Relaxed point defects in SbF5 (C2/c)

Each is one defect in a periodic cell, named by the atoms that it adds and removes. Nearby atoms may have rearranged, and its site needn't be the most stable one. Unless it was free, the lattice is the bulk crystal's, which may come from another functional.

Sb in place of one F atom (F59Sb13, charge +3, atomic moments summing to 0.9 μB), loosely relaxed in r2SCAN+rVV10:
72
Lattice="-9.4877 0 -0.4055 -1.3929 7.3357 -6.9767 -1.3929 -7.3357 -6.9767" pbc="T T T"
F -11.055 -0.708 -13.271
F -8.652 -1.753 -12.519
F -3.972 0.428 -12.462
F -6.609 -0.447 -11.776
F -10.878 1.804 -11.192
Sb -4.929 -0.881 -11.089
F -8.421 0.966 -11.129
Sb -9.269 -2.507 -10.725
Sb -9.157 2.602 -10.726
F -5.129 -3.114 -10.495
F -3.595 3.237 -10.47
F -10.16 -0.915 -10.359
F -4.988 1.042 -10.349
F -3.144 -0.566 -10.213
F -7.645 3.221 -9.859
F -7.779 -1.826 -9.83
F -3.066 -4.23 -9.449
Sb -3.209 1.458 -9.312
F -10.042 -3.269 -9.017
F -5.435 -0.997 -8.994
F -9.734 1.857 -8.896
F -5.232 4.261 -8.806
F -7.613 -4.149 -8.286
F -7.329 0.799 -8.274
F -7.551 5.617 -8.237
F -2.716 -1.674 -7.917
F -2.42 3.237 -7.947
F -4.817 1.252 -7.754
F -10.013 -5.781 -7.551
F -5.242 -3.333 -7.509
F -9.818 -1.007 -7.529
F -5.202 6.553 -7.485
F -9.585 4.123 -7.437
Sb -10.869 -2.528 -7.332
Sb -6.121 -0.188 -7.284
Sb -6.267 -4.866 -7.229
Sb -10.52 2.556 -7.184
Sb -6.191 5.012 -7.137
F -7.26 -6.417 -6.987
F -7.235 -1.629 -6.978
F -6.89 3.293 -7.013
F -2.139 1.028 -6.884
F -2.393 5.659 -6.829
F -2.501 -3.99 -6.674
F -4.709 -0.823 -6.271
F -4.906 -5.533 -6.159
F -9.594 -3.321 -6.232
F -9.254 1.694 -6.167
F -4.781 4.485 -6.002
F -6.824 0.671 -5.608
F -7.18 -4.103 -5.537
F -2.207 -1.755 -5.207
F -2.094 3.224 -5.249
F -9.092 -0.747 -4.85
F -4.404 1.951 -4.656
F -4.368 -3.215 -4.561
F -9.373 4.179 -4.647
F -6.882 3.315 -4.161
F -6.716 -1.561 -4.083
F -2.027 0.886 -3.983
Sb -7.718 -0.006 -3.845
Sb -2.99 2.413 -3.562
Sb -3.118 -2.32 -3.545
F -8.756 1.512 -3.547
F -8.766 -3.215 -3.411
F -4.101 -0.767 -3.357
F -6.33 0.762 -2.882
F -1.638 -1.733 -2.616
F -8.543 -0.744 -2.118
F -3.974 1.766 -1.975
F -1.392 0.603 -1.214
Sb -0.054 -0.058 -0.109

Sb in place of one F atom (F59Sb13, charge +1, atomic moments summing to 0.9 μB), loosely relaxed in r2SCAN+rVV10:
72
Lattice="-9.4877 0 -0.4055 -1.3929 7.3357 -6.9767 -1.3929 -7.3357 -6.9767" pbc="T T T"
Sb -2.804 -0.004 -13.94
F -10.865 -0.793 -13.441
F -8.367 -1.647 -12.484
F -3.625 0.336 -12.195
F -5.883 -1.133 -11.747
F -10.678 1.783 -11.437
F -8.198 0.992 -11.069
Sb -9.199 -2.411 -10.804
F -3.52 3.356 -10.775
Sb -4.327 -1.275 -10.705
Sb -9.117 2.563 -10.696
F -10.433 -1.009 -10.649
F -5.29 -3.289 -10.259
F -5.229 1.63 -9.968
F -7.642 3.308 -9.86
F -7.994 -1.481 -9.745
F -3.053 -4.218 -9.598
Sb -3.435 1.59 -9.264
F -10.049 -3.177 -9.114
F -9.784 1.86 -8.981
F -5.293 4.247 -8.942
F -5.245 -5.633 -8.704
F -5.565 -0.952 -8.621
F -2.937 3.244 -8.309
F -7.461 -4.096 -8.193
F -7.432 5.737 -8.229
F -2.76 -1.661 -8.069
F -7.413 0.945 -8.032
F -9.468 4.17 -7.83
F -9.899 -0.881 -7.655
F -9.929 -5.75 -7.456
F -4.847 1.366 -7.494
Sb -10.884 -2.436 -7.433
F -5.064 6.505 -7.422
F -5.137 -3.321 -7.341
F -2.236 1.123 -7.244
Sb -10.631 2.758 -7.236
Sb -6.1 4.981 -7.19
Sb -6.174 -4.85 -7.082
Sb -6.177 -0.049 -7.08
F -2.347 5.719 -7.122
F -7.058 3.401 -6.971
F -7.198 -6.387 -6.888
F -2.475 -3.924 -6.774
F -7.326 -1.454 -6.686
F -9.571 -3.174 -6.351
F -4.696 4.119 -6.316
F -9.471 1.684 -6.236
F -4.853 -5.57 -5.995
F -4.797 -0.695 -6.011
F -7.105 -4.051 -5.488
F -6.88 0.881 -5.425
F -2.264 -1.662 -5.339
F -2.636 2.723 -5.277
F -9.012 4.004 -4.899
F -9.149 -0.613 -4.79
F -1.864 4.939 -4.823
F -4.422 -3.138 -4.684
F -4.664 1.674 -4.225
F -6.766 -1.413 -3.991
F -6.62 3.501 -3.962
Sb -7.79 0.124 -3.757
Sb -3.129 -2.32 -3.656
F -2.104 0.719 -3.687
F -8.758 -3.238 -3.506
F -8.779 1.688 -3.549
Sb -3.089 2.273 -3.464
F -4.168 -0.823 -3.337
F -1.684 -1.678 -2.709
F -6.487 0.832 -2.64
F -8.668 -0.617 -2.131
F -1.396 0.833 -0.922

Sb in place of one F atom (F59Sb13, charge +5, atomic moments summing to 0.9 μB), loosely relaxed in r2SCAN+rVV10:
72
Lattice="-9.4877 0 -0.4055 -1.3929 7.3357 -6.9767 -1.3929 -7.3357 -6.9767" pbc="T T T"
F -10.894 -1.022 -12.628
F -8.3 -1.77 -12.444
F -5.574 -1.132 -12.37
Sb -4.448 1.966 -11.949
F -10.807 1.83 -11.849
F -8.384 1.048 -11.185
Sb -9.39 2.57 -10.869
F -3.647 0.533 -10.78
F -3.459 -1.826 -10.681
F -5.925 0.737 -10.733
Sb -8.974 -2.446 -10.643
Sb -5.156 -1.089 -10.576
F -3.538 3.459 -10.6
F -5.418 -3.172 -10.333
F -7.185 -1.491 -10.153
F -9.746 -0.843 -10.201
F -8.015 3.33 -9.866
F -3.113 -4.155 -9.43
F -10.127 1.83 -9.095
F -5.591 4.25 -9.025
F -5.348 -5.493 -8.859
F -9.789 -3.057 -8.893
F -5.067 -0.827 -8.692
F -7.4 0.769 -8.365
F -7.546 -3.932 -8.299
F -2.719 3.36 -7.952
F -2.664 -1.808 -7.93
F -7.938 5.782 -7.852
F -9.559 -6.627 -7.729
F -5.438 6.418 -7.663
F -9.828 -0.664 -7.509
F -5.1 1.636 -7.542
F -9.869 4.187 -7.514
F -5.07 -3.29 -7.377
Sb -9.896 6.255 -7.449
Sb -10.722 -2.26 -7.27
Sb -6.254 -4.701 -7.233
Sb -6.245 4.827 -7.209
Sb -6.142 0.147 -7.14
F -7.357 3.367 -7.093
F -7.105 -6.307 -6.962
F -7.121 -1.439 -7.049
Sb -1.445 2.451 -6.982
F -2.212 5.897 -6.955
F -2.473 0.937 -6.733
F -2.277 -3.883 -6.415
F -9.47 1.887 -6.431
F -2.365 -6.427 -6.35
F -9.414 -3.067 -6.256
F -4.845 3.995 -6.347
F -4.813 -5.516 -6.131
F -4.786 -0.569 -6.094
F -7.054 -4.008 -5.559
F -7.044 0.962 -5.56
F -2.208 -1.6 -5.18
F -2.178 3.212 -5.234
F -9.275 -0.569 -4.928
F -4.274 -3.276 -4.645
F -4.439 1.911 -4.56
F -8.989 4.087 -4.55
F -6.844 -1.448 -4.345
Sb -7.848 0.064 -3.918
F -6.507 3.412 -3.868
F -2.081 0.841 -3.766
F -9.047 -3.266 -3.603
Sb -2.992 2.437 -3.555
Sb -3.162 -2.176 -3.539
F -4.319 -0.756 -3.471
F -8.842 1.559 -3.443
F -6.453 0.668 -2.843
F -1.858 -1.568 -2.403
F -8.613 -1.129 -2.42

Sb in place of one F atom (F59Sb13, charge -1, atomic moments summing to 0.9 μB), loosely relaxed in r2SCAN+rVV10:
72
Lattice="-9.4877 0 -0.4055 -1.3929 7.3357 -6.9767 -1.3929 -7.3357 -6.9767" pbc="T T T"
F -11.061 -0.732 -13.383
F -8.646 -1.307 -12.325
F -3.797 0.685 -12.321
F -5.946 -0.991 -11.802
F -10.703 1.671 -11.825
F -8.237 0.973 -11.128
F -3.43 -1.649 -11.046
Sb -4.598 -0.236 -10.76
Sb -9.34 2.448 -10.823
Sb -9.258 -2.106 -10.674
F -5.456 -3.376 -10.409
F -5.651 1.276 -10.433
F -10.392 -0.681 -10.316
F -7.956 3.281 -9.889
F -3.275 0.612 -9.699
F -7.953 -1.342 -9.568
F -3.232 -4.219 -9.281
F -5.274 -1.067 -9.154
F -9.979 1.642 -9.182
F -5.565 4.13 -9.125
F -9.998 -3.027 -8.988
F -7.663 5.779 -8.263
F -7.676 -4.083 -8.228
F -2.797 -1.693 -8.149
Sb -3.335 2.664 -8.078
F -5.214 1.556 -7.68
F -7.926 1.004 -7.626
F -10.049 -5.711 -7.458
F -5.289 -3.333 -7.501
F -10.089 -0.771 -7.512
F -5.233 6.338 -7.47
F -1.532 3.426 -7.401
Sb -6.247 -0.22 -7.288
Sb -6.305 -4.872 -7.248
F -8.617 3.526 -7.135
Sb -6.429 4.907 -7.135
F -7.322 -6.412 -7.034
Sb -1.537 -2.392 -6.983
F -2.706 1.217 -6.958
F -7.369 -1.679 -6.775
Sb -9.724 1.98 -6.845
F -2.512 5.804 -6.838
F -2.575 -3.909 -6.742
F -4.112 3.682 -6.633
F -4.668 -0.861 -6.465
F -9.691 -3.089 -6.304
F -4.957 -5.59 -6.187
F -7.177 -4.131 -5.569
F -6.55 0.472 -5.428
F -2.423 -1.604 -5.342
F -8.326 1.928 -5.106
F -9.331 -0.397 -4.977
F -1.885 3.022 -4.96
F -4.745 -3.049 -4.829
F -4.342 1.71 -4.672
F -9.246 4.334 -4.566
F -2.415 -3.948 -4.045
F -6.723 3.788 -4.014
F -7.189 -1.339 -3.879
Sb -7.977 0.358 -3.909
Sb -3.401 -2.378 -3.736
F -9.046 -3.399 -3.593
F -2.142 0.765 -3.627
Sb -3.024 2.412 -3.555
F -4.332 -0.796 -3.484
F -9.204 1.43 -2.959
F -6.609 1.106 -2.897
F -1.975 -1.813 -2.66
F -8.768 -0.745 -2.101
F -4.093 1.711 -1.937
F -1.597 0.779 -0.924
Sb -0.106 0.014 -0.115

One F vacancy (F119Sb24, charge +1), relaxed in r2SCAN+rVV10:
143
Lattice="-8.0948 -7.3357 6.5712 8.0948 -7.3357 -6.5712 2.7858 0 13.9534" pbc="T T T"
F 7.25 -6.582 -4.868
Sb 6.427 -7.321 -3.211
F 5.392 -5.816 -2.854
F 3.035 -4.158 -2.378
F 3.016 -9.024 -2.32
F 7.721 -6.62 -2.077
F 5.521 -8.151 -1.435
F 3.363 -11.536 -0.826
F 3.662 -6.436 -0.808
F 1.013 -13.129 -0.228
F 1.019 -8.277 -0.238
F 1.023 -3.356 -0.232
Sb 4.538 -7.694 0.193
F 3.846 -4.04 0.408
F 3.493 -9.164 0.457
F 1.324 -10.557 1.016
F 1.383 -5.663 0.968
F 6.143 -7.768 1.071
F -0.848 -9.045 1.681
F -0.829 -4.152 1.694
F 3.848 -6.723 1.764
F 3.882 -11.525 1.892
F 1.676 -12.993 2.606
F 1.698 -8.112 2.56
F 1.706 -3.211 2.561
F 6.45 -5.609 2.752
F -0.653 -6.43 3.145
F -0.673 -11.332 3.152
F 4.108 -8.851 3.224
F -0.676 -1.539 3.169
F 4.076 -4.008 3.335
Sb -1.679 -9.779 3.38
Sb -1.673 -4.893 3.382
F 8.821 -6.416 3.543
Sb 3.058 -12.251 3.605
F -2.69 -8.236 3.624
Sb 3.033 -7.373 3.619
F -2.692 -3.354 3.642
Sb 3.065 -2.465 3.588
F 2.066 -10.687 3.809
F 2.049 -5.811 3.797
F 6.803 -8.222 4.006
F -5.051 -6.597 4.203
F -0.301 -9.035 4.384
F -0.317 -4.143 4.408
F 4.431 -11.479 4.592
F 4.44 -6.61 4.553
F -2.495 -10.519 5.081
F -2.5 -5.625 5.095
F 2.216 -12.972 5.295
F 2.234 -8.111 5.286
F 2.214 -3.205 5.277
F 6.97 -5.633 5.474
F -4.71 -9.057 5.777
F 0.023 -11.481 5.962
F 0.036 -6.599 5.954
F -0.002 -1.706 5.982
F 4.772 -9.029 6.155
F 4.762 -4.159 6.155
F 9.509 -6.59 6.374
F -2.317 -8.223 6.533
F -2.441 -3.307 6.601
F 2.413 -10.676 6.73
F 2.41 -5.811 6.718
F 2.39 -0.915 6.732
Sb -3.32 -9.77 6.78
Sb -3.37 -4.932 6.777
F 7.148 -8.236 6.949
Sb 1.394 -12.21 6.989
Sb 1.382 -7.336 7.002
F -4.369 -6.478 7.027
Sb 1.387 -2.459 6.973
F 0.345 -13.734 7.222
Sb 6.133 -9.777 7.181
F 0.376 -8.885 7.215
Sb 6.133 -4.897 7.171
F 0.355 -3.991 7.204
F 5.114 -11.313 7.42
F 5.118 -6.438 7.406
F -6.74 -8.085 7.596
F -1.94 -10.518 7.777
F -1.973 -5.625 7.78
F 2.753 -12.977 7.994
F 2.762 -8.088 7.992
F 2.747 -3.215 7.986
F 7.491 -5.647 8.199
F -4.183 -9.064 8.464
F 0.562 -11.461 8.675
F 0.548 -6.587 8.675
F 0.546 -1.701 8.662
F 5.3 -9.035 8.888
F 5.292 -4.161 8.867
F -1.654 -8.075 9.348
F -1.652 -3.139 9.326
F 3.087 -5.651 9.544
F 3.092 -10.529 9.55
F 7.801 -8.073 9.807
F -4.02 -6.452 9.931
F 0.729 -8.868 10.125
F 0.723 -3.981 10.118
F 5.491 -11.302 10.349
Sb -0.283 -12.209 10.363
F -6.054 -8.264 10.396
Sb -0.293 -7.331 10.375
F 5.464 -6.439 10.36
Sb -0.276 -2.435 10.368
F -1.304 -10.675 10.605
Sb 4.451 -9.78 10.569
F -1.303 -5.785 10.597
Sb 4.448 -4.887 10.552
F 3.452 -13.133 10.811
F 3.445 -8.239 10.819
F 3.432 -3.352 10.805
F -3.666 -9.054 11.173
F 1.084 -11.469 11.384
F 1.079 -6.58 11.381
F 1.088 -1.685 11.382
F -1.128 -8.076 12.059
F -1.124 -3.172 12.051
F 3.614 -10.532 12.259
F 3.628 -5.635 12.256
F -3.333 -6.588 12.739
F 1.407 -9.03 12.929
F 1.414 -4.133 12.937
F -0.948 -10.691 13.513
F -0.952 -5.793 13.517
Sb -1.965 -7.335 13.754
Sb 2.751 -9.806 13.944
Sb 2.78 -4.889 13.944
Sb 2.792 -0.007 13.936
F -2.979 -8.878 13.987
F 1.732 -11.342 14.184
F 1.773 -6.431 14.19
F 1.762 -1.534 14.211
F -0.596 -8.084 14.765
F -0.595 -3.183 14.771
F -2.798 -6.59 15.447
F -5.003 -8.086 16.125
F -0.259 -10.54 16.33
F -0.259 -5.636 16.329
F -2.621 -8.885 16.901
Sb -3.631 -7.34 17.133
F -4.468 -8.087 18.831

One interstitial F atom (F121Sb24, charge -1), relaxed in r2SCAN+rVV10:
145
Lattice="-8.0948 -7.3357 6.5712 8.0948 -7.3357 -6.5712 2.7858 0 13.9534" pbc="T T T"
F 4.751 -8.233 -3.556
Sb 6.402 -7.357 -3.383
F 5.462 -5.754 -3.2
F 3.1 -4.149 -2.369
F 2.875 -9.09 -2.174
F 7.657 -6.694 -2.15
F 5.706 -8.04 -1.361
F 3.377 -11.483 -0.783
F 3.434 -6.569 -0.77
F 0.919 -13.268 -0.247
F 1.006 -8.295 -0.22
F 1.153 -3.503 -0.244
Sb 0.048 -4.971 0.002
F 5.781 -5.73 0.055
Sb 4.835 -7.329 0.202
F 3.786 -8.845 0.504
F 3.746 -3.981 0.467
F 1.353 -10.591 1.011
F 1.259 -0.879 1.02
F 1.37 -5.751 1.055
F 6.148 -8.037 1.321
F -0.823 -9.043 1.703
F -0.817 -4.201 1.675
F -0.331 -13.738 1.935
F 3.99 -11.46 1.927
F 3.933 -6.587 1.924
F 1.843 -12.929 2.563
F 1.722 -8.108 2.598
F 1.7 -3.235 2.577
F 6.429 -5.618 2.796
F -0.701 -1.608 3.086
F -0.609 -11.284 3.179
F -0.645 -6.46 3.161
Sb -1.654 -9.767 3.403
F 4.11 -8.877 3.397
Sb -1.661 -4.917 3.382
F 4.086 -3.967 3.361
F 8.818 -6.419 3.549
Sb 3.158 -12.193 3.627
F -2.674 -8.229 3.646
Sb 3.096 -7.327 3.579
F -2.695 -3.397 3.626
Sb 3.047 -2.438 3.579
F 2.061 -5.8 3.836
F 2.128 -10.661 3.88
F 6.773 -8.232 4.04
F -5.02 -6.544 4.18
F -0.299 -9.004 4.425
F -0.293 -4.167 4.393
F 4.436 -6.578 4.631
F 4.51 -11.449 4.661
F -2.495 -10.514 5.094
F -2.499 -5.644 5.088
F 2.262 -12.953 5.289
F 2.241 -8.059 5.292
F 2.229 -3.18 5.283
F 6.948 -5.596 5.486
F -4.705 -9.032 5.76
F 0.033 -11.479 5.96
F 0.028 -6.578 5.975
F 0.032 -1.706 5.967
F 4.721 -9.05 6.194
F 4.738 -4.098 6.163
F 9.469 -6.628 6.337
F -2.329 -8.231 6.549
F -2.314 -3.361 6.535
F 2.42 -0.903 6.737
F 2.407 -10.685 6.752
Sb -3.344 -9.774 6.782
F 2.409 -5.782 6.755
Sb -3.336 -4.894 6.78
F 7.075 -8.188 6.895
Sb 1.396 -12.232 6.974
Sb 1.401 -7.33 6.978
F -4.351 -6.43 7.039
Sb 1.398 -2.44 6.982
F 0.385 -13.774 7.213
Sb 6.121 -9.753 7.197
F 0.384 -8.87 7.224
Sb 6.111 -4.835 7.173
F 0.394 -3.989 7.228
F 5.143 -11.315 7.444
F 5.102 -6.38 7.416
Sb 10.695 -7.408 7.518
F -1.971 -10.495 7.808
F -1.966 -5.646 7.79
F 2.766 -12.973 7.986
F 2.764 -8.074 8.001
F 2.766 -3.184 7.998
F 7.49 -5.567 8.172
F -4.198 -9.028 8.468
F 8.925 -7.7 8.581
F 0.551 -11.488 8.667
F 0.562 -6.597 8.683
F 0.55 -1.697 8.663
F 5.282 -9.029 8.903
F 5.295 -4.118 8.885
F -1.649 -8.065 9.372
F -1.645 -3.195 9.359
F 3.082 -10.541 9.547
F 3.125 -5.619 9.571
F -3.925 -6.407 9.994
F 0.724 -8.877 10.137
F 0.732 -3.967 10.142
F 5.499 -11.286 10.311
F 5.504 -6.431 10.318
Sb -0.288 -12.214 10.368
F -6.073 -8.239 10.371
Sb -0.277 -7.327 10.387
Sb -0.287 -2.424 10.366
F -1.296 -10.665 10.598
Sb 4.426 -9.794 10.592
F -1.27 -5.77 10.618
Sb 4.498 -4.892 10.594
F 3.467 -13.083 10.763
F 3.402 -8.25 10.776
F 3.481 -3.361 10.869
F -3.691 -9.009 11.167
F 1.095 -1.645 11.317
F 1.075 -11.464 11.384
F 1.107 -6.592 11.385
F -1.112 -8.031 12.089
F -1.106 -3.153 12.078
F 3.54 -10.584 12.249
F 3.681 -5.711 12.258
F -3.293 -6.549 12.757
F 1.483 -4.247 12.905
F 1.409 -9.059 12.955
F -0.974 -10.629 13.487
F -0.927 -5.768 13.586
F 2.019 -1.814 13.705
Sb -1.956 -7.305 13.808
Sb 2.769 -9.832 13.963
F -2.973 -8.854 13.99
F 1.716 -11.34 14.226
F 1.792 -6.496 14.191
F -0.575 -8.089 14.776
F -0.571 -3.113 14.771
F -2.791 -6.581 15.469
F -4.973 -8.057 16.113
F -0.236 -10.502 16.334
F -0.231 -5.673 16.312
F -2.601 -8.843 16.893
Sb -3.649 -7.328 17.207
F -4.436 -8.043 18.818
